Relaxed structures from a DFT study of these cases:
- interstitial Cl in RhSi (Pnma)
- Cl on Si's site in RhSi (Pnma)
- off-center Cl on Rh's site in RhSi (Pnma)

They can include metastable forms and reference structures, such as a clean host or a free molecule. Learned potentials proposed many of the starting structures, and made any amorphous part.

A periodic cell (ClRh96Si96), relaxed in r2SCAN:
193
Lattice="-11.0899 9.2842 0 11.0899 9.2842 0 0 -9.2842 -12.7443" pbc="T T T"
Si 1.767 -6.934 -12.365
Si -3.803 -3.857 -12.365
Si 1.75 -3.838 -12.364
Si -9.32 -0.774 -12.406
Si -3.806 -0.774 -12.362
Si 1.758 -0.774 -12.366
Si -3.803 2.309 -12.365
Si 1.75 2.291 -12.364
Si 7.302 2.328 -12.369
Si -3.788 5.409 -12.369
Si 1.767 5.386 -12.365
Si 7.29 -0.774 -12.273
Rh 0.014 -5.397 -11.456
Rh -5.536 -2.325 -11.463
Rh -5.536 0.778 -11.463
Rh 0.014 3.85 -11.456
Rh 0.028 6.962 -11.481
Rh 0.028 10.059 -11.481
Rh 0.01 -2.3 -11.419
Rh 5.56 -2.311 -11.448
Rh 0.01 0.752 -11.419
Rh 5.56 0.764 -11.448
Rh -5.532 3.884 -11.449
Rh 5.558 3.853 -11.449
Rh -8.301 0.773 -10.874
Rh 2.789 6.964 -10.874
Rh -2.761 -5.406 -10.847
Rh 2.789 -5.39 -10.843
Rh -2.761 -2.316 -10.823
Rh 2.782 -2.309 -10.823
Rh -2.761 0.769 -10.823
Rh 2.782 0.761 -10.823
Rh 8.338 0.805 -10.816
Rh 2.789 3.842 -10.843
Rh -2.761 3.858 -10.847
Rh -2.752 6.932 -10.816
Si -1.01 -3.874 -9.919
Si -6.553 -0.774 -9.937
Si -1.018 -0.774 -9.875
Si 4.514 -0.774 -9.905
Si -6.564 2.323 -9.944
Si -1.01 2.327 -9.919
Si 4.524 2.308 -9.918
Si 10.078 2.323 -9.934
Si -6.566 5.429 -9.918
Si -1.012 5.414 -9.934
Si 4.526 5.414 -9.944
Si -1.024 8.511 -9.947
Si 1.027 -5.451 -9.212
Si -4.526 -2.332 -9.189
Si -4.526 0.785 -9.189
Si 6.557 0.763 -9.187
Si 6.554 3.838 -9.207
Si -4.536 3.899 -9.207
Si 1.027 3.903 -9.212
Si -4.533 6.974 -9.187
Si 1.03 6.98 -9.225
Si 1.03 10.041 -9.225
Si 1.008 -2.335 -9.148
Si 1.008 0.788 -9.148
Rh -8.326 2.296 -8.289
Rh 2.765 2.34 -8.264
Rh 8.306 2.29 -8.269
Rh -2.79 2.394 -8.287
Rh 8.3 5.342 -8.287
Rh -8.324 5.397 -8.264
Rh -2.784 5.446 -8.269
Rh 2.764 5.441 -8.289
Rh -2.789 8.511 -8.274
Rh 2.769 8.511 -8.293
Rh -2.774 -0.774 -8.227
Rh 2.741 -0.774 -8.248
Rh -0.003 -3.963 -7.681
Rh -5.548 -0.774 -7.672
Rh 5.516 -0.774 -7.655
Rh -5.571 2.345 -7.685
Rh 5.527 2.303 -7.668
Rh -0.003 2.416 -7.681
Rh -5.563 5.434 -7.668
Rh 5.519 5.392 -7.685
Rh -0.004 5.463 -7.678
Rh -0.007 8.511 -7.681
Rh -0.004 11.558 -7.678
Rh -0.027 -0.774 -7.58
Si -1.745 -2.394 -6.795
Si -1.745 0.847 -6.795
Si -7.293 3.846 -6.752
Si 3.797 3.891 -6.752
Si 3.814 6.974 -6.75
Si 3.814 10.047 -6.75
Si 3.774 0.783 -6.733
Si 9.36 3.808 -6.748
Si -1.73 3.929 -6.748
Si -7.316 6.954 -6.733
Si -1.749 6.983 -6.736
Si -1.749 10.038 -6.736
Si -3.843 2.467 -6.096
Si 7.247 5.27 -6.096
Si -3.811 -0.774 -6.01
Si 1.751 -0.774 -5.991
Si 7.282 2.274 -6.028
Si 1.8 2.413 -6.03
Si -9.29 5.324 -6.03
Si -3.808 5.463 -6.028
Si 1.773 5.464 -6.033
Si -3.806 8.511 -6.011
Si 1.768 8.511 -6.035
Si 1.773 11.557 -6.033
Rh 0.054 -2.63 -5.16
Rh 0.054 1.083 -5.16
Rh 5.552 3.84 -5.094
Rh -5.538 3.897 -5.094
Rh 0.027 3.999 -5.076
Rh -5.552 6.97 -5.085
Rh 0.017 6.996 -5.085
Rh 5.578 6.959 -5.085
Rh 0.017 10.025 -5.085
Rh -5.552 10.051 -5.085
Rh 5.578 10.062 -5.085
Rh 0.027 13.022 -5.076
Rh -2.748 1.159 -4.575
Rh 8.342 6.578 -4.575
Rh 2.769 0.817 -4.457
Rh -8.294 3.804 -4.48
Rh 8.333 3.778 -4.48
Rh 2.796 3.933 -4.48
Rh -2.756 3.959 -4.48
Rh -8.321 6.919 -4.457
Rh -2.772 6.97 -4.466
Rh 2.803 6.988 -4.487
Rh 2.803 10.033 -4.487
Rh -2.772 10.051 -4.466
Si 0.121 -0.774 -3.86
Cl -2 -0.774 -3.708
Si 4.535 5.412 -3.556
Si -6.582 8.511 -3.561
Si 4.563 8.511 -3.56
Si 4.535 11.609 -3.556
Si 4.527 2.325 -3.548
Si -1.006 2.472 -3.509
Si -6.563 5.412 -3.548
Si -1.026 5.485 -3.522
Si -1.028 8.511 -3.532
Si -1.026 11.536 -3.522
Si -1.006 14.549 -3.509
Si 6.565 3.848 -2.817
Si -4.525 3.888 -2.817
Si 1.04 3.975 -2.82
Si 6.539 6.888 -2.822
Si -4.545 6.97 -2.815
Si 1.041 6.996 -2.828
Si 1.041 10.025 -2.828
Si -4.545 10.051 -2.815
Si 6.539 10.133 -2.822
Si 1.04 13.046 -2.82
Si 1.117 0.966 -2.672
Si -9.972 6.771 -2.672
Rh -2.801 2.357 -1.894
Rh 2.783 2.444 -1.89
Rh -2.788 5.47 -1.877
Rh 2.771 5.47 -1.891
Rh -8.302 8.511 -1.895
Rh -2.787 8.511 -1.88
Rh 2.78 8.511 -1.896
Rh -2.788 11.551 -1.877
Rh 2.771 11.551 -1.891
Rh 2.783 14.577 -1.89
Rh -2.801 14.664 -1.894
Rh 8.308 8.511 -1.608
Rh 0.063 -0.774 -1.351
Rh -0.018 2.444 -1.268
Rh -5.557 5.406 -1.284
Rh 5.531 5.399 -1.273
Rh -0.011 5.487 -1.271
Rh -5.555 8.511 -1.291
Rh -0.005 8.511 -1.273
Rh 5.555 8.511 -1.321
Rh -0.011 11.535 -1.271
Rh -5.557 11.615 -1.284
Rh 5.531 11.622 -1.273
Rh -0.018 14.578 -1.268
Si -7.303 6.939 -0.39
Si -7.303 10.082 -0.39
Si -1.776 3.924 -0.346
Si 3.799 3.922 -0.334
Si -1.758 6.989 -0.328
Si 3.807 6.983 -0.345
Si -1.758 10.032 -0.328
Si 3.807 10.038 -0.345
Si 9.365 10.127 -0.33
Si -1.776 13.097 -0.346
Si 3.799 13.099 -0.334
Si -1.725 16.178 -0.33

A periodic cell (ClRh96Si95), relaxed in r2SCAN:
192
Lattice="-11.0899 9.2842 0 11.0899 9.2842 0 0 -9.2842 -12.7443" pbc="T T T"
Si 1.752 -6.953 -12.38
Si -3.801 -3.862 -12.37
Si 1.754 -3.865 -12.375
Si -3.801 -0.78 -12.37
Si 1.754 -0.777 -12.375
Si -9.331 -0.75 -12.399
Si 7.222 -0.713 -12.371
Si -3.808 2.297 -12.369
Si 1.752 2.311 -12.38
Si 7.281 2.345 -12.369
Si -3.868 5.355 -12.371
Si 1.759 5.392 -12.399
Rh -5.542 -2.321 -11.455
Rh 5.561 -2.321 -11.468
Rh -5.539 0.762 -11.454
Rh 5.545 0.792 -11.456
Rh -5.545 3.851 -11.456
Rh 0.016 3.863 -11.465
Rh 5.551 3.88 -11.454
Rh 0.016 10.063 -11.465
Rh 0.01 -5.4 -11.441
Rh 0.011 -2.321 -11.441
Rh 0.01 0.758 -11.441
Rh 0.034 6.963 -11.414
Rh 8.335 0.744 -10.862
Rh -8.306 0.774 -10.852
Rh -2.755 3.898 -10.862
Rh 2.784 3.868 -10.852
Rh 2.777 6.963 -10.867
Rh -2.763 -5.415 -10.84
Rh 2.782 -5.417 -10.844
Rh -2.765 -2.321 -10.836
Rh 2.786 -2.321 -10.843
Rh -2.763 0.773 -10.84
Rh 2.782 0.775 -10.844
Rh -2.783 6.963 -10.826
Si -1.019 -3.864 -9.907
Si -6.561 -0.778 -9.92
Si -1.019 -0.778 -9.907
Si 4.518 -0.772 -9.927
Si -6.568 2.308 -9.918
Si -1.009 2.316 -9.923
Si 4.522 2.334 -9.918
Si 10.081 2.327 -9.923
Si -6.572 5.414 -9.927
Si -1.024 5.39 -9.915
Si 4.529 5.421 -9.92
Si -1.024 8.536 -9.915
Si 1.021 -5.415 -9.184
Si -4.524 -2.321 -9.183
Si 1.018 -2.321 -9.179
Si -4.524 0.771 -9.188
Si 1.021 0.773 -9.184
Si 6.556 0.771 -9.198
Si -4.534 3.871 -9.198
Si 1.026 3.871 -9.2
Si 6.566 3.871 -9.188
Si -4.517 6.963 -9.206
Si 1.035 6.963 -9.2
Si 1.026 10.056 -9.2
Rh -2.78 -0.769 -8.254
Rh 2.759 -0.775 -8.262
Rh -8.328 2.314 -8.269
Rh -2.785 2.343 -8.282
Rh 2.762 2.328 -8.269
Rh 8.305 2.299 -8.282
Rh -8.331 5.417 -8.262
Rh -2.788 5.4 -8.271
Rh 2.768 5.423 -8.276
Rh 8.31 5.411 -8.254
Rh -2.788 8.527 -8.271
Rh 2.768 8.504 -8.276
Rh -0.011 -3.876 -7.651
Rh -5.547 -0.771 -7.653
Rh -0.011 -0.766 -7.651
Rh 5.531 -0.785 -7.676
Rh -5.558 2.326 -7.666
Rh -0.01 2.336 -7.665
Rh 5.532 2.316 -7.666
Rh -5.559 5.427 -7.676
Rh -0.01 5.426 -7.679
Rh 5.543 5.413 -7.653
Rh -0.01 8.501 -7.679
Rh -0.01 11.59 -7.665
Si -1.756 -2.321 -6.72
Si -1.753 0.791 -6.742
Si 3.786 0.774 -6.74
Si -7.304 3.868 -6.74
Si -1.744 3.876 -6.739
Si 3.799 3.874 -6.739
Si 9.337 3.851 -6.742
Si -7.315 6.963 -6.724
Si -1.757 6.963 -6.746
Si 3.812 6.963 -6.735
Si -1.744 10.051 -6.739
Si 3.799 10.052 -6.739
Si -3.773 -0.764 -5.98
Si 1.747 -0.767 -5.992
Si -3.799 2.349 -6.024
Si 1.76 2.34 -6.013
Si 7.291 2.293 -6.024
Si -9.343 5.41 -5.992
Si -3.801 5.426 -6.019
Si 1.763 5.427 -6.02
Si 7.317 5.406 -5.98
Si -3.801 8.501 -6.019
Si 1.763 8.499 -6.02
Si 1.76 11.586 -6.013
Rh 0.005 -2.321 -5.071
Rh 0.014 0.816 -5.086
Rh -5.536 3.88 -5.091
Rh 0.018 3.907 -5.092
Rh 5.562 3.857 -5.08
Rh -5.543 6.963 -5.087
Rh 0.014 6.963 -5.092
Rh 5.575 6.963 -5.075
Rh -5.536 10.046 -5.091
Rh 0.018 10.019 -5.092
Rh 5.562 10.07 -5.08
Rh 0.014 13.111 -5.086
Rh 2.788 0.793 -4.477
Rh -2.759 0.853 -4.499
Rh -8.302 3.849 -4.477
Rh 8.331 3.79 -4.499
Rh -2.761 3.894 -4.483
Rh 2.792 3.886 -4.484
Rh -8.327 6.963 -4.459
Rh -2.766 6.963 -4.478
Rh 2.795 6.963 -4.482
Rh -2.761 10.032 -4.483
Rh 2.792 10.04 -4.484
Rh 8.34 6.963 -4.43
Si -1.024 -0.742 -3.591
Si 4.525 2.318 -3.556
Si -1.014 2.365 -3.556
Si -6.578 5.421 -3.553
Si 4.542 5.42 -3.554
Si -6.578 8.505 -3.553
Si 4.542 8.506 -3.554
Si -1.014 11.561 -3.556
Si 4.525 11.609 -3.556
Si -1.024 14.668 -3.591
Si -1.023 5.432 -3.547
Si -1.023 8.494 -3.547
Si 1.033 0.841 -2.841
Si 6.566 3.839 -2.832
Si -4.537 3.884 -2.83
Si 1.03 3.9 -2.835
Si -10.116 6.963 -2.763
Si -4.535 6.963 -2.825
Si 1.028 6.963 -2.831
Si 6.602 6.963 -2.787
Si -4.537 10.043 -2.83
Si 1.03 10.027 -2.835
Si 6.566 10.087 -2.832
Si 1.033 13.086 -2.841
Rh 8.267 8.668 -1.958
Rh -2.823 14.542 -1.958
Rh 2.762 2.345 -1.903
Rh -2.788 2.378 -1.895
Rh -2.787 5.426 -1.891
Rh 2.763 5.426 -1.901
Rh -8.334 8.521 -1.899
Rh -2.787 8.5 -1.891
Rh 2.763 8.5 -1.901
Rh -2.788 11.548 -1.895
Rh 2.762 11.581 -1.903
Rh 2.756 14.69 -1.899
Rh -0.015 -0.586 -1.342
Rh -0.014 2.389 -1.288
Rh -5.561 5.42 -1.291
Rh -0.012 5.43 -1.285
Rh 5.523 5.405 -1.293
Rh -5.561 8.506 -1.291
Rh -0.012 8.497 -1.285
Rh 5.523 8.521 -1.293
Rh -0.014 11.537 -1.288
Rh -5.56 11.595 -1.292
Rh 5.53 11.616 -1.292
Rh -0.015 14.512 -1.342
Si 3.783 3.872 -0.363
Si -7.31 6.963 -0.38
Si 3.788 6.963 -0.364
Si -7.301 10.065 -0.373
Si 3.783 10.054 -0.363
Si 9.324 10.149 -0.358
Si -1.766 13.062 -0.358
Si 3.789 13.145 -0.373
Cl -1.626 16.247 -0.43
Si -1.753 3.899 -0.345
Si -1.756 6.963 -0.348
Si -1.753 10.027 -0.345

A periodic cell (ClRh95Si96), relaxed in r2SCAN:
192
Lattice="-11.0899 9.2842 0 11.0899 9.2842 0 0 -9.2842 -12.7443" pbc="T T T"
Si 1.75 -7.002 -12.385
Si -3.779 -3.865 -12.361
Si 1.76 -3.878 -12.358
Si -9.351 -0.792 -12.403
Si -3.779 -0.777 -12.361
Si 1.76 -0.764 -12.358
Si 7.284 -0.769 -12.382
Si -3.793 2.321 -12.386
Si 7.297 2.321 -12.386
Si 1.75 2.36 -12.385
Si -3.806 5.411 -12.382
Si 1.739 5.434 -12.403
Rh 0.015 -5.465 -11.461
Rh 5.545 -2.321 -11.483
Rh 0.015 0.823 -11.461
Rh 0.01 3.9 -11.468
Rh -0.001 6.963 -11.477
Rh 0.01 10.026 -11.468
Rh -5.523 -2.321 -11.442
Rh 0.013 -2.321 -11.425
Rh -5.529 0.762 -11.448
Rh 5.548 0.812 -11.446
Rh -5.542 3.83 -11.446
Rh 5.561 3.88 -11.448
Rh 2.782 -5.461 -10.854
Rh -8.302 0.733 -10.854
Rh 2.782 0.819 -10.854
Rh 8.324 0.761 -10.862
Rh -2.765 3.881 -10.862
Rh 2.788 3.909 -10.854
Rh -2.777 6.963 -10.867
Rh 2.787 6.963 -10.853
Rh -2.757 -5.44 -10.843
Rh -2.748 -2.321 -10.815
Rh 2.776 -2.321 -10.839
Rh -2.757 0.797 -10.843
Si -0.989 -3.902 -9.94
Si -6.554 -0.784 -9.916
Si 4.511 -0.765 -9.946
Si -0.989 -0.74 -9.94
Si -6.566 2.302 -9.917
Si 4.524 2.341 -9.917
Si 10.067 2.284 -9.93
Si -1.023 2.358 -9.93
Si -6.579 5.407 -9.946
Si -1.029 5.432 -9.93
Si 4.536 5.426 -9.916
Si -1.029 8.494 -9.93
Si 1.034 -5.495 -9.227
Si -4.501 -2.321 -9.166
Si -4.528 0.798 -9.197
Si 6.55 0.759 -9.207
Si 1.034 0.853 -9.227
Si 6.562 3.844 -9.197
Si -4.54 3.883 -9.207
Si 1.029 3.912 -9.213
Si -4.544 6.963 -9.22
Si 1.025 6.963 -9.214
Si 1.029 10.015 -9.213
Si 1.01 -2.321 -9.137
Rh -2.756 -0.71 -8.266
Rh 2.762 -0.74 -8.279
Rh -8.323 2.286 -8.269
Rh 8.306 2.25 -8.273
Rh -2.784 2.392 -8.273
Rh 2.767 2.356 -8.269
Rh -8.328 5.383 -8.279
Rh -2.787 5.439 -8.277
Rh 2.772 5.431 -8.263
Rh 8.334 5.352 -8.266
Rh -2.787 8.487 -8.277
Rh 2.772 8.495 -8.263
Rh 0.023 -4.03 -7.677
Rh 5.528 -0.786 -7.681
Rh 0.023 -0.612 -7.677
Rh -5.557 2.334 -7.659
Rh 5.533 2.309 -7.659
Rh -0.001 2.406 -7.669
Rh -5.562 5.428 -7.681
Rh -0.003 5.441 -7.661
Rh -0.003 8.485 -7.661
Rh -0.001 11.52 -7.669
Rh -5.558 -0.774 -7.649
Rh 5.532 5.416 -7.649
Si -1.483 -2.321 -7.063
Si -7.317 6.963 -6.763
Si 3.787 0.78 -6.744
Si -1.717 0.863 -6.747
Si 9.373 3.779 -6.747
Si -7.303 3.862 -6.744
Si -1.739 3.918 -6.731
Si 3.784 3.875 -6.722
Si -1.742 6.963 -6.728
Si 3.789 6.963 -6.709
Si -1.739 10.008 -6.731
Si 3.784 10.051 -6.722
Si -3.798 -0.429 -6.135
Si 7.292 5.071 -6.135
Si 1.762 -0.765 -6.015
Si 7.295 2.216 -6.015
Si 1.756 2.329 -6.005
Si -3.795 2.426 -6.015
Si -9.328 5.407 -6.015
Si -3.806 5.446 -6.025
Si 1.761 5.42 -5.992
Si -3.806 8.48 -6.025
Si 1.761 8.506 -5.992
Si 1.756 11.598 -6.005
Rh 0.001 -2.321 -5.142
Rh 0.013 0.804 -5.092
Rh 5.554 3.82 -5.074
Rh -5.538 3.906 -5.088
Rh 0.02 3.897 -5.071
Rh -5.539 6.963 -5.094
Rh 0.012 6.963 -5.064
Rh -5.538 10.02 -5.088
Rh 0.02 10.029 -5.071
Rh 5.554 10.106 -5.074
Rh 0.013 13.122 -5.092
Rh 5.498 6.963 -4.975
Cl 7.838 6.963 -5.047
Rh 2.781 0.765 -4.478
Rh -2.753 0.908 -4.468
Rh 8.337 3.735 -4.468
Rh -8.309 3.877 -4.478
Rh -2.754 3.936 -4.471
Rh 2.788 3.853 -4.462
Rh -8.304 6.963 -4.487
Rh -2.758 6.963 -4.471
Rh 2.771 6.963 -4.462
Rh -2.754 9.99 -4.471
Rh 2.788 10.073 -4.462
Si -1.05 -0.761 -3.6
Si -1.05 14.688 -3.6
Si 4.519 2.278 -3.541
Si -1.003 2.356 -3.542
Si -6.574 5.434 -3.543
Si -1.004 5.432 -3.52
Si 4.524 5.377 -3.529
Si -6.574 8.493 -3.543
Si -1.004 8.494 -3.52
Si 4.524 8.55 -3.529
Si -1.003 11.571 -3.542
Si 4.519 11.648 -3.541
Si -10.107 6.963 -2.873
Si 1.003 0.755 -2.836
Si 6.569 3.837 -2.829
Si -4.518 3.895 -2.823
Si 1.025 3.864 -2.804
Si -4.52 6.963 -2.823
Si 1.035 6.963 -2.79
Si -4.518 10.031 -2.823
Si 1.025 10.062 -2.804
Si 6.569 10.089 -2.829
Si 1.003 13.171 -2.836
Si 6.443 6.963 -2.598
Rh -2.782 2.333 -1.89
Rh 2.754 2.275 -1.896
Rh -2.779 5.424 -1.878
Rh 2.76 5.389 -1.885
Rh -8.341 8.49 -1.902
Rh -2.779 8.502 -1.878
Rh 2.76 8.537 -1.885
Rh 8.274 8.53 -1.947
Rh -2.782 11.593 -1.89
Rh 2.754 11.651 -1.896
Rh -2.816 14.68 -1.947
Rh 2.749 14.72 -1.902
Rh -0.034 -0.788 -1.313
Rh -0.014 2.299 -1.294
Rh -5.555 5.429 -1.281
Rh -0.006 5.412 -1.265
Rh -5.555 8.497 -1.281
Rh -0.006 8.515 -1.265
Rh -5.56 11.555 -1.294
Rh -0.014 11.627 -1.294
Rh 5.53 11.655 -1.294
Rh -0.034 14.715 -1.313
Rh 5.509 5.291 -1.247
Rh 5.509 8.636 -1.247
Si 3.766 3.82 -0.355
Si -1.751 3.867 -0.359
Si -7.292 6.963 -0.359
Si 3.785 6.963 -0.381
Si -7.297 10.027 -0.363
Si -1.751 10.06 -0.359
Si 3.766 10.107 -0.355
Si 9.336 10.053 -0.376
Si -1.754 13.158 -0.376
Si 3.793 13.183 -0.363
Si -1.79 16.247 -0.4
Si -1.742 6.963 -0.338

A periodic cell (ClRh95Si96), relaxed in r2SCAN:
192
Lattice="-11.0899 9.2842 0 11.0899 9.2842 0 0 -9.2842 -12.7443" pbc="T T T"
Si 1.767 -6.967 -12.388
Si 1.748 -3.865 -12.364
Si -9.316 -0.775 -12.384
Si 1.748 -0.777 -12.364
Si 7.306 -0.792 -12.411
Si 1.767 2.325 -12.388
Si 7.296 2.291 -12.395
Si -3.794 2.351 -12.395
Si -3.783 5.435 -12.411
Si 1.773 5.417 -12.384
Si -3.791 -3.879 -12.344
Si -3.791 -0.763 -12.344
Rh 0.016 -5.46 -11.453
Rh -5.522 -2.321 -11.453
Rh 5.555 -2.321 -11.459
Rh 5.557 0.74 -11.463
Rh -5.532 0.811 -11.466
Rh 0.016 0.818 -11.453
Rh 5.558 3.831 -11.466
Rh -5.533 3.902 -11.463
Rh 0.02 3.879 -11.46
Rh 0.021 6.963 -11.476
Rh 0.02 10.047 -11.46
Rh -0.002 -2.321 -11.405
Rh -2.763 -5.482 -10.854
Rh 8.33 0.74 -10.866
Rh -8.295 0.773 -10.861
Rh -2.763 0.84 -10.854
Rh -2.76 3.902 -10.866
Rh 2.795 3.869 -10.861
Rh -2.758 6.963 -10.867
Rh 2.801 6.963 -10.859
Rh 2.785 -5.419 -10.85
Rh -2.759 -2.321 -10.795
Rh 2.768 -2.321 -10.826
Rh 2.785 0.777 -10.85
Si -1.014 -3.923 -9.946
Si -6.539 -0.764 -9.942
Si 4.504 -0.784 -9.92
Si -1.014 -0.719 -9.946
Si -6.569 2.346 -9.933
Si 4.521 2.296 -9.933
Si 10.066 2.281 -9.918
Si -1.024 2.361 -9.918
Si -6.586 5.426 -9.92
Si -1.016 5.43 -9.933
Si 4.55 5.406 -9.942
Si -1.016 8.497 -9.933
Si 1.026 -5.483 -9.212
Si -4.501 -2.321 -9.154
Si 6.555 0.736 -9.21
Si -4.551 0.842 -9.218
Si 1.026 0.84 -9.212
Si 6.539 3.8 -9.218
Si -4.535 3.906 -9.21
Si 1.035 3.902 -9.213
Si -4.533 6.963 -9.211
Si 1.038 6.963 -9.219
Si 1.035 10.025 -9.213
Si 0.998 -2.321 -9.125
Rh 2.744 -0.753 -8.259
Rh -2.781 -0.579 -8.293
Rh 8.299 2.226 -8.264
Rh -8.326 2.303 -8.274
Rh 2.764 2.339 -8.274
Rh -2.791 2.417 -8.264
Rh 8.309 5.221 -8.293
Rh -8.345 5.395 -8.259
Rh -2.788 5.44 -8.275
Rh 2.775 5.419 -8.286
Rh -2.788 8.486 -8.275
Rh 2.775 8.507 -8.286
Rh 5.516 -0.796 -7.665
Rh -5.553 -0.731 -7.689
Rh 5.526 2.273 -7.662
Rh -5.563 2.369 -7.662
Rh -0.006 2.406 -7.664
Rh -5.574 5.438 -7.665
Rh -0.004 5.443 -7.669
Rh 5.537 5.373 -7.689
Rh -0.004 8.483 -7.669
Rh -0.006 11.52 -7.664
Rh -0.002 -4.016 -7.643
Rh -0.002 -0.626 -7.643
Si -1.592 -2.321 -7.364
Si 3.818 6.963 -6.761
Si 3.778 0.778 -6.732
Si -1.75 0.871 -6.713
Si 9.34 3.771 -6.713
Si -7.312 3.864 -6.732
Si -1.743 3.923 -6.72
Si 3.797 3.87 -6.742
Si -7.344 6.963 -6.736
Si -1.749 6.963 -6.724
Si -1.743 10.003 -6.72
Si 3.797 10.057 -6.742
Si 1.744 -0.737 -5.98
Si -3.834 -0.622 -6.038
Si 7.286 2.242 -6.008
Si -3.803 2.4 -6.008
Si 1.761 2.363 -6.009
Si 7.256 5.264 -6.038
Si -9.346 5.379 -5.98
Si -3.819 5.442 -6.014
Si 1.772 5.435 -6.026
Si -3.819 8.484 -6.014
Si 1.772 8.492 -6.026
Si 1.761 11.563 -6.009
Cl 8.724 6.963 -5.182
Rh 0.02 0.868 -5.083
Rh -5.544 3.888 -5.081
Rh 0.021 3.932 -5.073
Rh 5.555 3.858 -5.083
Rh -5.568 6.963 -5.079
Rh 0.011 6.963 -5.072
Rh 5.608 6.963 -5.138
Rh -5.544 10.038 -5.081
Rh 0.021 9.994 -5.073
Rh 5.555 10.069 -5.083
Rh 0.02 13.058 -5.083
Rh -0.067 -2.321 -5.034
Rh 2.784 0.811 -4.47
Rh -2.755 0.909 -4.474
Rh 8.335 3.734 -4.474
Rh -8.306 3.831 -4.47
Rh -2.763 3.94 -4.463
Rh 2.796 3.9 -4.477
Rh -8.359 6.963 -4.483
Rh -2.776 6.963 -4.462
Rh 2.788 6.963 -4.482
Rh -2.763 9.986 -4.463
Rh 2.796 10.026 -4.477
Si 4.546 5.446 -3.57
Si 4.546 8.48 -3.57
Si -0.944 -0.612 -3.505
Si 4.534 2.323 -3.547
Si -1.009 2.397 -3.537
Si -6.579 5.417 -3.544
Si -1.023 5.444 -3.516
Si -6.579 8.509 -3.544
Si -1.023 8.483 -3.516
Si -1.009 11.53 -3.537
Si 4.534 11.603 -3.547
Si -0.944 14.538 -3.505
Si 6.62 6.963 -2.876
Si 1.049 0.82 -2.803
Si -4.529 3.87 -2.81
Si 1.037 3.902 -2.814
Si 6.578 3.891 -2.833
Si -10.11 6.963 -2.808
Si -4.541 6.963 -2.806
Si 1.031 6.963 -2.813
Si 1.037 10.024 -2.814
Si 6.578 10.035 -2.833
Si -4.529 10.057 -2.81
Si 1.049 13.106 -2.803
Rh 8.324 8.514 -1.96
Rh -2.766 14.696 -1.96
Rh -2.778 2.327 -1.891
Rh 2.772 2.349 -1.897
Rh -2.786 5.426 -1.865
Rh 2.769 5.435 -1.896
Rh -8.33 8.508 -1.903
Rh -2.786 8.5 -1.865
Rh 2.769 8.491 -1.896
Rh -2.778 11.6 -1.891
Rh 2.772 11.577 -1.897
Rh 2.76 14.702 -1.903
Rh 0.002 -0.744 -1.277
Rh -0.003 2.359 -1.288
Rh -5.555 5.407 -1.279
Rh -0.011 5.432 -1.264
Rh 5.544 5.441 -1.303
Rh -5.555 8.52 -1.279
Rh -0.011 8.495 -1.264
Rh 5.544 8.486 -1.303
Rh -5.551 11.635 -1.3
Rh -0.003 11.568 -1.288
Rh 5.539 11.576 -1.3
Rh 0.002 14.67 -1.277
Si -1.761 3.869 -0.353
Si 3.797 3.892 -0.368
Si -7.286 6.963 -0.37
Si 3.797 10.034 -0.368
Si -7.293 10.066 -0.381
Si -1.761 10.057 -0.353
Si 9.352 10.065 -0.373
Si -1.738 13.146 -0.373
Si 3.797 13.145 -0.381
Si -1.746 16.247 -0.399
Si -1.76 6.963 -0.324
Si 3.791 6.963 -0.348
